Relaxed structures from a DFT study of interstitial F in amorphous In-Ga-Zn oxide (In:Ga:Zn = 1:2:1)

They can include metastable forms and reference structures, such as a clean host or a free molecule. Learned potentials proposed many of the starting structures, and made any amorphous part.

A periodic cell (FGa36In18O99Zn18, charge -1), relaxed in r2SCAN:
172
Lattice="12.8322 0 0 0 12.8322 0 0 0 12.8322" pbc="T T T"
Zn 2.189 2.39 0.022
Zn 7.558 1.426 0.142
Ga 2.234 12.125 0.082
O 6.727 7.97 0.156
O 9.497 7.05 0.345
O 11.876 9.081 0.37
O 8.776 10.102 0.438
O 12.363 6.267 0.565
O 10.622 12.402 0.633
O 5.857 10.317 0.692
O 4.613 0.143 0.841
O 4.256 8.068 0.838
O 7.736 12.458 0.792
Ga 10.111 2.763 0.934
O 4.303 5.277 1.046
O 6.451 2.694 1.105
O 1.553 3.692 1.224
O 1.565 7.751 1.191
O 2.945 10.748 1.218
In 12.471 0.109 1.413
O 11.777 2.155 1.408
Ga 7.367 9.351 1.368
O 1.671 0.627 1.464
O 7.302 5.483 1.586
Ga 4.65 11.323 1.65
Ga 9.241 11.66 1.656
Zn 5.055 1.65 2.038
In 5.58 6.787 1.957
Ga 2.276 9.245 2.056
Ga 0.081 3.338 2.235
Zn 8.872 6.545 2.169
Ga 11.912 9.449 2.152
Ga 7.39 3.782 2.277
Zn 3.167 4.273 2.294
O 9.047 2.948 2.452
In 0.274 6.438 2.461
O 7.353 8.012 2.71
O 10.628 10.683 2.723
O 7.651 10.589 2.909
O 8.81 0.171 3.028
O 3.717 2.578 3
O 12.073 4.733 3.041
O 0.718 9.848 2.951
O 11.671 7.877 3.126
Zn 2.202 1.369 3.168
O 1.978 5.491 3.413
O 3.309 8.715 3.486
O 4.888 11.104 3.463
O 12.35 12.824 3.499
O 5.96 0.813 3.713
Ga 7.265 12.255 3.734
O 4.816 6.132 3.805
O 0.667 2.529 3.884
O 6.567 3.76 3.899
O 9.578 6.052 3.87
Ga 9.319 1.642 4.006
Ga 7.604 9.179 4.183
Zn 3.021 6.914 4.322
Ga 11.267 11.514 4.281
Zn 10.732 4.587 4.532
Ga 10.424 7.579 4.452
O 10.757 2.61 4.64
Ga 12.142 1.378 4.746
Ga 4.417 9.558 4.687
O 2.398 0.326 4.786
Ga 5.824 5.14 4.946
O 9.189 8.874 4.945
Zn 0.63 9.272 4.899
In 4.354 12.618 4.864
In 1.271 4.287 5.029
O 10.36 0.069 5.129
Ga 6.234 2.215 5.11
O 6.156 9.113 5.287
O 8.048 1.872 5.355
O 1.163 7.444 5.423
O 11.84 10.3 5.49
O 7.461 11.721 5.47
O 12.368 5.009 5.931
O 3.874 8.081 5.955
O 4.216 10.852 6.03
O 5.556 3.714 6.135
O 6.573 6.387 6.099
O 11.119 7.567 6.121
O 5.115 1.087 6.258
O 2.756 5.422 6.273
O 12.781 0.914 6.405
Ga 1.796 1.009 6.423
O 2.154 2.823 6.37
O 9.453 4.45 6.584
O 1.393 10.007 6.632
Ga 12.658 6.777 6.72
In 9.153 12.249 6.652
Ga 5.494 7.711 6.836
Zn 8.973 2.665 6.915
Zn 9.748 8.861 6.874
Zn 6.68 10.592 6.868
Ga 2.611 7.179 7.036
Zn 8.168 5.796 7.092
Ga 2.851 10.826 7.262
Zn 11.198 4.432 7.473
Ga 2.749 4.093 7.556
O 8.649 10.429 7.614
In 12.491 10.463 7.612
O 2.61 12.638 7.577
O 9.204 1.064 7.919
Ga 5.81 3.636 7.95
O 8.678 7.462 7.998
O 10.97 11.871 7.995
Ga 5.17 0.624 8.061
O 1.122 7.286 8.089
O 6.206 8.979 8.06
O 4.254 6.922 8.166
O 6.112 11.891 8.295
In 11.75 0.885 8.428
O 6.429 1.976 8.441
O 11.661 6.099 8.368
O 7.029 4.86 8.489
O 11.101 9.141 8.481
O 11.524 2.944 8.592
O 4.135 3.72 8.665
O 1.396 4.498 8.718
O 3.377 10.06 8.858
O 0.888 1.477 9.046
Ga 7.51 8.309 9.235
Zn 5.226 10.476 9.274
In 10.314 7.313 9.413
In 9.821 10.628 9.4
O 0.573 11.363 9.487
O 4.116 0.734 9.561
In 7.903 1.078 9.618
Ga 0.444 3.168 9.574
In 0.419 6.075 9.806
In 2.151 12.812 9.76
O 8.762 2.961 9.879
Ga 4.716 6.928 9.924
Ga 7.879 4.531 10.065
O 6.513 7.188 10.283
O 8.932 8.871 10.363
Zn 3.67 3.848 10.518
O 9.166 5.822 10.502
Ga 2.633 9.658 10.54
O 11.266 1.027 10.574
O 8.812 12.196 10.576
O 12.292 4.272 10.726
In 10.6 3.064 10.797
O 6.128 10.055 10.912
F 1.833 3.294 10.999
O 3.936 8.359 11.006
O 4.145 5.628 11.053
O 11.575 7.168 11.113
O 0.962 9.221 11.215
O 10.944 10.844 11.177
Ga 12.776 10.774 11.173
O 6.62 0.671 11.317
O 3.034 11.285 11.299
O 1.465 6.667 11.462
In 4.571 0.872 11.597
O 6.954 4.627 11.644
Ga 10.296 12.79 11.697
O 2.423 0.808 11.78
In 7.255 11.439 11.924
In 7.78 6.501 12.032
O 4.171 2.847 12.119
Ga 5.265 8.952 12.265
Zn 10.135 9.103 12.289
O 9.409 1.715 12.392
Ga 10.871 5.935 12.434
Ga 0.246 7.78 12.415
O 10.228 4.224 12.645
Zn 5.474 4.121 12.737
In 3.112 6.606 12.655
O 0.434 11.743 12.657

A periodic cell (FGa36In18O99Zn18, charge -1), relaxed in HSE06:
172
Lattice="12.8322 0 0 0 12.8322 0 0 0 12.8322" pbc="T T T"
Zn 2.198 2.395 0.013
Zn 7.563 1.416 0.148
O 6.742 7.987 0.14
Ga 2.219 12.127 0.081
O 9.484 7.025 0.345
O 11.882 9.078 0.386
O 8.778 10.098 0.454
O 12.365 6.277 0.559
O 10.626 12.395 0.631
O 5.847 10.312 0.709
O 4.618 0.136 0.834
O 4.278 8.04 0.82
O 7.745 12.444 0.784
Ga 10.116 2.771 0.933
O 4.287 5.279 1.032
O 6.457 2.689 1.108
O 1.548 3.679 1.227
O 1.565 7.759 1.193
O 2.934 10.744 1.213
In 12.464 0.115 1.414
O 11.774 2.154 1.415
Ga 7.358 9.356 1.368
O 1.656 0.614 1.466
O 7.272 5.469 1.628
Ga 4.636 11.32 1.65
Ga 9.246 11.654 1.654
Zn 5.065 1.635 2.043
In 5.57 6.768 1.955
Ga 2.258 9.254 2.069
Ga 0.083 3.33 2.238
Zn 8.841 6.535 2.168
Ga 11.915 9.441 2.167
Ga 7.383 3.768 2.293
Zn 3.158 4.275 2.289
O 9.043 2.942 2.444
In 0.273 6.431 2.444
O 7.331 8.013 2.699
O 10.636 10.682 2.728
O 7.644 10.584 2.92
O 8.813 0.164 3.023
O 3.715 2.573 2.973
O 12.076 4.733 3.019
O 0.713 9.849 2.969
O 11.69 7.869 3.135
Zn 2.201 1.374 3.162
O 1.96 5.491 3.42
O 12.338 0.001 3.497
O 3.315 8.71 3.471
O 4.857 11.106 3.463
O 5.964 0.793 3.725
Ga 7.28 12.249 3.747
O 4.816 6.106 3.798
O 0.667 2.539 3.891
O 6.557 3.737 3.91
O 9.595 6.049 3.858
Ga 9.324 1.633 3.999
Ga 7.598 9.163 4.175
Zn 3.027 6.911 4.314
Ga 11.266 11.52 4.281
Zn 10.747 4.581 4.513
Ga 10.432 7.568 4.451
O 10.759 2.601 4.624
Ga 12.147 1.381 4.748
Ga 4.41 9.558 4.68
O 2.419 0.343 4.785
Ga 5.818 5.122 4.949
O 9.179 8.843 4.936
Zn 0.618 9.276 4.925
In 4.357 12.607 4.875
In 1.275 4.29 5.036
O 10.354 0.067 5.132
Ga 6.239 2.197 5.117
O 8.054 1.869 5.341
O 6.151 9.118 5.277
O 1.181 7.452 5.451
O 11.829 10.319 5.502
O 7.48 11.729 5.478
O 12.378 5.013 5.928
O 3.876 8.071 5.941
O 4.177 10.845 6.016
O 5.574 3.698 6.144
O 6.558 6.373 6.101
O 11.144 7.578 6.11
O 5.124 1.07 6.265
O 2.755 5.414 6.275
O 12.787 0.922 6.404
Ga 1.8 1.01 6.413
O 2.145 2.826 6.375
O 9.457 4.441 6.602
Ga 12.667 6.775 6.727
O 1.369 10.025 6.656
In 9.161 12.259 6.66
Ga 5.488 7.709 6.826
Zn 8.972 2.655 6.901
Zn 9.763 8.863 6.863
Zn 6.703 10.588 6.865
Ga 2.607 7.175 7.024
Zn 8.158 5.781 7.098
Ga 2.837 10.834 7.269
Zn 11.205 4.437 7.477
Ga 2.747 4.091 7.557
O 8.673 10.439 7.609
In 12.476 10.481 7.621
O 2.596 12.643 7.578
O 9.165 1.061 7.924
Ga 5.809 3.62 7.959
O 8.702 7.451 7.985
O 6.221 8.971 8.042
O 10.971 11.893 8.011
Ga 5.18 0.606 8.069
O 1.131 7.263 8.095
O 4.251 6.944 8.16
O 6.097 11.866 8.277
In 11.778 0.882 8.448
O 11.668 6.106 8.374
O 6.416 1.964 8.471
O 7.037 4.83 8.499
O 11.1 9.155 8.482
O 11.532 2.93 8.584
O 4.133 3.719 8.66
O 1.402 4.495 8.724
O 3.365 10.066 8.86
O 0.888 1.471 9.078
Ga 7.529 8.296 9.198
Zn 5.225 10.46 9.271
In 10.327 7.324 9.411
In 9.819 10.634 9.399
O 0.563 11.382 9.486
O 4.125 0.689 9.57
In 7.91 1.094 9.635
Ga 0.447 3.168 9.567
In 0.424 6.071 9.809
In 2.157 12.809 9.768
O 8.764 2.964 9.924
Ga 4.713 6.955 9.915
Ga 7.884 4.536 10.08
O 6.511 7.214 10.259
O 8.927 8.877 10.335
Zn 3.669 3.877 10.516
O 9.158 5.844 10.483
Ga 2.622 9.659 10.538
O 11.254 1.033 10.579
O 8.811 12.201 10.583
O 12.294 4.269 10.705
In 10.615 3.061 10.797
O 6.104 10.092 10.935
F 1.836 3.304 11.001
O 4.135 5.658 11.035
O 3.94 8.381 11.002
O 11.571 7.163 11.112
O 0.949 9.227 11.206
O 10.943 10.84 11.169
Ga 12.778 10.787 11.168
O 6.621 0.671 11.318
O 2.988 11.286 11.293
O 1.465 6.676 11.461
In 4.576 0.883 11.596
O 6.957 4.68 11.652
Ga 10.285 12.802 11.705
O 2.442 0.808 11.786
In 7.25 11.451 11.922
In 7.789 6.553 11.988
O 4.195 2.855 12.093
Ga 5.27 8.958 12.268
Zn 10.156 9.149 12.293
O 9.414 1.712 12.408
Ga 10.867 5.943 12.438
Ga 0.246 7.785 12.412
O 10.261 4.216 12.632
In 3.116 6.614 12.642
Zn 5.49 4.123 12.746
O 0.42 11.759 12.651
